Relaxed structures: Fm-3m Pt(100) on P63/mmc PtSb(10-10)

6 cells of Pt(100) on 2 of PtSb(10-10), with [011] along [0001]; the film is strained by −0.3% and −0.8% in the plane and +1.0% along its normal. The learned potential PET-MAD placed the film on the substrate, for up to three pairs of terminations. DFT then relaxed up to 6 Å on each side of the interface, with the rest of the substrate held and the rest of the film rigid, and the same atoms of each slab alone.

The interface (Pt52Sb16), relaxed in r2SCAN+rVV10:
68
Lattice="0 5.5203 0 -8.3199 0 0 0 0 38.4" pbc="T T F"
Sb -4.16 1.378 6.908
Sb 0 1.378 6.908
Pt -6.246 0.005 8.123
Pt -2.086 0.005 8.123
Pt -6.242 2.747 8.121
Pt -2.082 2.747 8.121
Sb -4.161 4.137 9.165
Sb -0.002 4.137 9.165
Sb -6.24 1.378 10.448
Sb -2.08 1.378 10.448
Pt -4.16 2.765 11.612
Pt 0 2.765 11.612
Pt -4.161 5.516 11.609
Pt -0.001 5.516 11.609
Sb -6.24 4.14 12.797
Sb -2.08 4.14 12.797
Sb -4.16 1.38 13.998
Sb 0 1.38 13.998
Pt -6.24 0.002 15.2
Pt -2.08 0.003 15.198
Pt -6.24 2.761 15.203
Pt -2.08 2.76 15.201
Sb -8.317 4.142 16.392
Sb -4.164 4.142 16.393
Sb -6.241 1.383 17.598
Sb -2.082 1.383 17.61
Pt -8.299 0.016 18.713
Pt -4.184 0.016 18.714
Pt -8.299 2.75 18.714
Pt -4.184 2.75 18.715
Sb -2.081 4.144 19.712
Sb -6.243 4.144 19.917
Pt -7.689 0.057 21.586
Pt -4.8 0.057 21.587
Pt -7.689 2.713 21.588
Pt -4.799 2.713 21.588
Pt -2.085 0.059 21.803
Pt -2.085 2.71 21.804
Pt -6.245 1.385 23.647
Pt -6.245 4.145 23.622
Pt -3.52 1.384 23.72
Pt -0.649 1.384 23.72
Pt -3.511 4.145 23.727
Pt -0.658 4.145 23.727
Pt -7.616 0.002 25.681
Pt -4.874 0.002 25.681
Pt -2.085 0.006 25.686
Pt -7.616 2.768 25.681
Pt -4.874 2.768 25.681
Pt -2.085 2.763 25.686
Pt -6.245 1.385 27.654
Pt -3.472 1.385 27.654
Pt -0.699 1.385 27.654
Pt -6.245 4.145 27.654
Pt -3.472 4.145 27.654
Pt -0.699 4.145 27.654
Pt -7.631 0.004 29.633
Pt -4.858 0.004 29.633
Pt -2.085 0.004 29.633
Pt -7.631 2.764 29.633
Pt -4.858 2.764 29.633
Pt -2.085 2.764 29.633
Pt -6.244 1.387 31.563
Pt -3.471 1.387 31.563
Pt -0.697 1.387 31.563
Pt -6.244 4.147 31.563
Pt -3.471 4.147 31.563
Pt -0.697 4.147 31.563

The strained slab of Fm-3m Pt(100) alone (Pt36), relaxed in r2SCAN+rVV10:
36
Lattice="0 5.5203 0 -8.3199 0 0 0 0 23.04" pbc="T T F"
Pt -7.633 0.008 6.626
Pt -4.86 0.006 6.626
Pt -2.086 0.008 6.626
Pt -7.633 2.768 6.626
Pt -4.86 2.767 6.626
Pt -2.087 2.768 6.626
Pt -6.246 1.387 8.564
Pt -3.472 1.387 8.564
Pt -0.699 1.388 8.564
Pt -6.246 4.147 8.564
Pt -3.472 4.147 8.564
Pt -0.699 4.148 8.564
Pt -7.632 0.006 10.53
Pt -4.859 0.006 10.53
Pt -2.085 0.007 10.53
Pt -7.632 2.767 10.53
Pt -4.859 2.766 10.53
Pt -2.085 2.767 10.53
Pt -6.245 1.385 12.505
Pt -3.471 1.385 12.505
Pt -0.698 1.385 12.505
Pt -6.245 4.146 12.505
Pt -3.471 4.146 12.505
Pt -0.698 4.146 12.505
Pt -7.631 0.005 14.484
Pt -4.857 0.005 14.484
Pt -2.084 0.005 14.484
Pt -7.631 2.765 14.484
Pt -4.857 2.765 14.484
Pt -2.084 2.765 14.484
Pt -6.244 1.387 16.414
Pt -3.47 1.387 16.414
Pt -0.697 1.387 16.414
Pt -6.244 4.148 16.414
Pt -3.47 4.148 16.414
Pt -0.697 4.148 16.414
